Relaxed structures from a DFT study of cyclo[CH(SiCl3)CHCHCHCH] adsorbed on Si-terminated hexagonal MoSi2(10-11)

They can include metastable forms and reference structures, such as a clean host or a free molecule. Learned potentials proposed many of the starting structures, and made any amorphous part.

A slab (C5Cl3H5Mo18Si43), relaxed in rev-vdW-DF2 with the first 27 atoms held:
74
Lattice="10.3614 0 0 -1.1248 10.3002 0 0 0 25" pbc="T T F"
Si 4.466 0.665 6
Si 9.451 2.389 6.018
Si 7.545 4.098 6
Si 2.169 5.822 6.018
Si 0.262 7.532 6
Si 5.248 9.255 6.018
Si 1.502 1.751 6.596
Si 4.58 5.184 6.596
Si 7.659 8.617 6.596
Si 7.383 1.099 7.139
Mo 5.476 2.832 7.148
Si 0.1 4.532 7.139
Mo 8.555 6.265 7.148
Si 3.179 7.965 7.139
Mo 1.273 9.699 7.148
Mo 9.818 0.487 7.717
Mo 2.536 3.92 7.717
Mo 5.614 7.354 7.717
Si 3.408 1.566 8.296
Mo 8.417 3.292 8.287
Si 6.487 4.999 8.296
Mo 1.134 6.726 8.287
Si -0.796 8.433 8.296
Mo 4.213 10.159 8.287
Si 0.491 2.657 8.839
Si 3.57 6.09 8.839
Si 6.649 9.524 8.839
Si 1.385 0.371 9.375
Si 6.364 2.121 9.418
Si 4.463 3.808 9.374
Si 9.432 5.519 9.425
Si 7.546 7.24 9.379
Si 2.165 8.974 9.42
Si 8.762 1.48 10.076
Si 1.484 4.908 10.086
Si 4.562 8.34 10.071
Mo 2.338 2.557 10.479
Mo 5.412 5.99 10.481
Si 0.087 7.685 10.512
Si 4.265 0.845 10.574
Si 7.356 4.264 10.595
Mo 8.493 9.407 10.582
Mo 6.659 0.213 11.134
Mo 9.79 3.614 11.214
Mo 2.504 7.054 11.172
Mo 5.261 3.055 11.605
Mo 8.34 6.462 11.604
Mo 1.07 9.899 11.602
Si 0.326 1.267 11.812
Si 3.397 4.712 11.836
Si 6.436 8.122 11.816
Si 0.363 5.897 12.237
Si 3.471 9.286 12.217
Si 7.639 2.39 12.26
Si 8.598 0.116 12.751
Si 3.251 1.721 12.816
Si 1.498 3.432 12.835
Si 6.297 5.165 12.828
Si 4.576 6.884 12.847
Si -0.749 8.432 12.794
C 9.081 8.942 14.588
C 7.799 9.827 14.567
H 0.596 10.131 14.62
H 6.899 9.274 14.889
H 8.862 7.997 15.114
C -0.197 9.789 15.326
C 9.259 0.689 15.452
H 8.534 1.471 15.689
Cl 1.639 7.192 15.672
C 0.175 0.678 15.856
H 0.648 1.45 16.464
Si 0.754 8.808 16.598
Cl 2.229 9.97 17.427
Cl -0.479 8.107 18.079

A slab (C5Cl3H5Mo18Si43), relaxed in rev-vdW-DF2 with the first 27 atoms held:
74
Lattice="10.3614 0 0 -1.1248 10.3002 0 0 0 25" pbc="T T F"
Si 4.466 0.665 6
Si 9.451 2.389 6.018
Si 7.545 4.098 6
Si 2.169 5.822 6.018
Si 0.262 7.532 6
Si 5.248 9.255 6.018
Si 1.502 1.751 6.596
Si 4.58 5.184 6.596
Si 7.659 8.617 6.596
Si 7.383 1.099 7.139
Mo 5.476 2.832 7.148
Si 0.1 4.532 7.139
Mo 8.555 6.265 7.148
Si 3.179 7.965 7.139
Mo 1.273 9.699 7.148
Mo 9.818 0.487 7.717
Mo 2.536 3.92 7.717
Mo 5.614 7.354 7.717
Si 3.408 1.566 8.296
Mo 8.417 3.292 8.287
Si 6.487 4.999 8.296
Mo 1.134 6.726 8.287
Si -0.796 8.433 8.296
Mo 4.213 10.159 8.287
Si 0.491 2.657 8.839
Si 3.57 6.09 8.839
Si 6.649 9.524 8.839
Si 1.388 0.373 9.379
Si 6.369 2.107 9.42
Si 4.465 3.804 9.375
Si 9.443 5.554 9.418
Si 7.541 7.242 9.374
Si 2.15 8.953 9.425
Si 8.766 1.473 10.071
Si 1.479 4.914 10.075
Si 4.562 8.342 10.086
Si 4.29 0.819 10.512
Mo 5.417 5.991 10.479
Mo 8.491 9.423 10.481
Mo 2.336 2.54 10.582
Si 7.344 4.279 10.574
Si 0.073 7.698 10.595
Mo 9.738 3.646 11.133
Mo 6.708 0.188 11.172
Mo 2.507 7.047 11.214
Mo 5.274 3.033 11.601
Mo 8.34 6.489 11.605
Mo 1.058 9.896 11.604
Si 0.278 1.256 11.816
Si 3.405 4.701 11.812
Si 6.476 8.145 11.836
Si 7.675 2.42 12.217
Si 3.442 9.331 12.237
Si 0.357 5.823 12.26
Si 8.78 0.017 12.847
Si 3.455 1.567 12.795
Si 1.315 3.549 12.751
Si 6.33 5.155 12.816
Si 4.577 6.865 12.834
Si 9.375 8.599 12.828
C 2.927 2.082 14.588
C 1.641 2.961 14.567
H 4.797 3.281 14.614
H 0.743 2.405 14.889
H 2.712 1.138 15.119
C 4.007 2.935 15.322
C 1.971 4.125 15.451
Cl 5.879 0.362 15.663
H 1.243 4.904 15.689
C 3.25 4.12 15.853
H 3.72 4.896 16.459
Si 4.969 1.962 16.593
Cl 6.427 3.141 17.427
Cl 3.744 1.239 18.069

A slab (C5Cl3H5Mo18Si43), relaxed in rev-vdW-DF2 with the first 27 atoms held:
74
Lattice="10.3614 0 0 -1.1248 10.3002 0 0 0 25" pbc="T T F"
Si 4.466 0.665 6
Si 9.451 2.389 6.018
Si 7.545 4.098 6
Si 2.169 5.822 6.018
Si 0.262 7.532 6
Si 5.248 9.255 6.018
Si 1.502 1.751 6.596
Si 4.58 5.184 6.596
Si 7.659 8.617 6.596
Si 7.383 1.099 7.139
Mo 5.476 2.832 7.148
Si 0.1 4.532 7.139
Mo 8.555 6.265 7.148
Si 3.179 7.965 7.139
Mo 1.273 9.699 7.148
Mo 9.818 0.487 7.717
Mo 2.536 3.92 7.717
Mo 5.614 7.354 7.717
Si 3.408 1.566 8.296
Mo 8.417 3.292 8.287
Si 6.487 4.999 8.296
Mo 1.134 6.726 8.287
Si -0.796 8.433 8.296
Mo 4.213 10.159 8.287
Si 0.491 2.657 8.839
Si 3.57 6.09 8.839
Si 6.649 9.524 8.839
Si 1.388 0.374 9.379
Si 6.369 2.107 9.422
Si 4.466 3.802 9.376
Si 9.443 5.551 9.418
Si 7.541 7.241 9.372
Si 2.149 8.953 9.425
Si 8.766 1.473 10.072
Si 1.48 4.915 10.071
Si 4.562 8.342 10.087
Si 4.289 0.816 10.516
Mo 5.415 5.989 10.481
Mo 8.489 9.421 10.48
Mo 2.339 2.541 10.583
Si 7.345 4.277 10.576
Si 0.073 7.698 10.588
Mo 9.744 3.643 11.142
Mo 6.707 0.191 11.178
Mo 2.506 7.045 11.215
Mo 5.275 3.029 11.608
Mo 8.338 6.486 11.601
Mo 1.054 9.891 11.602
Si 0.28 1.253 11.813
Si 3.423 4.711 11.8
Si 6.474 8.143 11.833
Si 7.679 2.423 12.223
Si 3.438 9.334 12.241
Si 0.349 5.838 12.256
Si 1.341 3.571 12.727
Si 8.778 0.007 12.838
Si 3.442 1.565 12.802
Si 6.327 5.15 12.818
Si 4.583 6.873 12.837
Si 9.378 8.59 12.824
H 9.954 2.245 14.54
C 1.674 3.076 14.55
C 2.853 2.064 14.628
H 3.749 2.494 15.105
H 1.953 4.015 15.058
C 0.453 2.38 15.233
C 2.289 0.896 15.361
H 2.874 0 15.576
C 0.993 1.049 15.671
Cl 9.419 5.194 15.807
H 0.37 0.301 16.164
Si -0.279 3.417 16.608
Cl 8.487 2.438 17.45
Cl 1.119 3.824 18.053

A slab (C5Cl3H5Mo18Si43), relaxed in rev-vdW-DF2 with the first 27 atoms held:
74
Lattice="10.3614 0 0 -1.1248 10.3002 0 0 0 25" pbc="T T F"
Si 4.466 0.665 6
Si 9.451 2.389 6.018
Si 7.545 4.098 6
Si 2.169 5.822 6.018
Si 0.262 7.532 6
Si 5.248 9.255 6.018
Si 1.502 1.751 6.596
Si 4.58 5.184 6.596
Si 7.659 8.617 6.596
Si 7.383 1.099 7.139
Mo 5.476 2.832 7.148
Si 0.1 4.532 7.139
Mo 8.555 6.265 7.148
Si 3.179 7.965 7.139
Mo 1.273 9.699 7.148
Mo 9.818 0.487 7.717
Mo 2.536 3.92 7.717
Mo 5.614 7.354 7.717
Si 3.408 1.566 8.296
Mo 8.417 3.292 8.287
Si 6.487 4.999 8.296
Mo 1.134 6.726 8.287
Si -0.796 8.433 8.296
Mo 4.213 10.159 8.287
Si 0.491 2.657 8.839
Si 3.57 6.09 8.839
Si 6.649 9.524 8.839
Si 1.387 0.369 9.375
Si 6.364 2.117 9.419
Si 4.463 3.808 9.372
Si 9.431 5.518 9.425
Si 7.545 7.24 9.379
Si 2.167 8.974 9.42
Si 8.763 1.482 10.076
Si 1.483 4.907 10.084
Si 4.564 8.339 10.072
Mo 2.336 2.555 10.48
Mo 5.412 5.987 10.481
Si 0.085 7.685 10.508
Si 4.269 0.844 10.577
Si 7.356 4.264 10.589
Mo 8.496 9.409 10.584
Mo 6.667 0.208 11.147
Mo 9.79 3.611 11.22
Mo 2.501 7.056 11.171
Mo 5.259 3.053 11.602
Mo 8.336 6.46 11.601
Mo 1.072 9.897 11.606
Si 0.351 1.278 11.798
Si 3.392 4.71 11.836
Si 6.436 8.123 11.823
Si 0.359 5.905 12.235
Si 3.474 9.283 12.222
Si 7.63 2.403 12.261
Si 8.622 0.134 12.743
Si 3.245 1.716 12.819
Si 1.508 3.443 12.838
Si 6.286 5.156 12.823
Si 4.567 6.877 12.844
Si -0.745 8.443 12.792
H 8.185 6.774 14.517
C 8.999 8.846 14.592
C 7.911 9.96 14.579
H 9.395 0.599 15.037
H -0.48 9.191 15.155
C 8.32 7.606 15.252
C 6.75 9.368 15.314
H 5.824 9.92 15.488
C 6.97 8.099 15.687
Cl 0.833 6.31 15.77
H 6.249 7.461 16.2
Si 9.367 6.824 16.583
Cl 8.465 5.119 17.283
Cl -0.657 8.11 18.143

A slab (C5Cl3H5Mo18Si43), relaxed in rev-vdW-DF2 with the first 27 atoms held:
74
Lattice="10.3614 0 0 -1.1248 10.3002 0 0 0 25" pbc="T T F"
Si 4.466 0.665 6
Si 9.451 2.389 6.018
Si 7.545 4.098 6
Si 2.169 5.822 6.018
Si 0.262 7.532 6
Si 5.248 9.255 6.018
Si 1.502 1.751 6.596
Si 4.58 5.184 6.596
Si 7.659 8.617 6.596
Si 7.383 1.099 7.139
Mo 5.476 2.832 7.148
Si 0.1 4.532 7.139
Mo 8.555 6.265 7.148
Si 3.179 7.965 7.139
Mo 1.273 9.699 7.148
Mo 9.818 0.487 7.717
Mo 2.536 3.92 7.717
Mo 5.614 7.354 7.717
Si 3.408 1.566 8.296
Mo 8.417 3.292 8.287
Si 6.487 4.999 8.296
Mo 1.134 6.726 8.287
Si -0.796 8.433 8.296
Mo 4.213 10.159 8.287
Si 0.491 2.657 8.839
Si 3.57 6.09 8.839
Si 6.649 9.524 8.839
Si 1.387 0.369 9.375
Si 6.364 2.118 9.419
Si 4.463 3.808 9.372
Si 9.431 5.519 9.425
Si 7.545 7.24 9.378
Si 2.167 8.974 9.42
Si 8.762 1.482 10.075
Si 1.483 4.907 10.084
Si 4.564 8.339 10.072
Mo 2.336 2.555 10.48
Mo 5.411 5.987 10.481
Si 0.084 7.685 10.509
Si 4.269 0.844 10.577
Si 7.356 4.264 10.589
Mo 8.495 9.409 10.584
Mo 6.666 0.208 11.146
Mo 9.79 3.611 11.22
Mo 2.501 7.056 11.171
Mo 5.258 3.053 11.602
Mo 8.335 6.46 11.6
Mo 1.072 9.897 11.607
Si 0.351 1.278 11.797
Si 3.392 4.71 11.836
Si 6.436 8.124 11.823
Si 0.358 5.906 12.235
Si 3.474 9.284 12.222
Si 7.629 2.404 12.261
Si 8.622 0.138 12.741
Si 3.244 1.716 12.819
Si 1.508 3.444 12.838
Si 6.286 5.155 12.823
Si 4.568 6.876 12.844
Si -0.747 8.444 12.794
H 8.152 6.782 14.507
C 8.987 8.845 14.594
C 7.909 9.969 14.578
H 9.401 0.606 15.032
C 8.292 7.61 15.245
H -0.493 9.18 15.163
C 6.741 9.389 15.31
H 5.822 9.951 15.484
C 6.946 8.115 15.678
Cl 0.791 6.286 15.779
H 6.217 7.483 16.186
Si 9.324 6.814 16.58
Cl 8.4 5.115 17.267
Cl -0.704 8.093 18.146
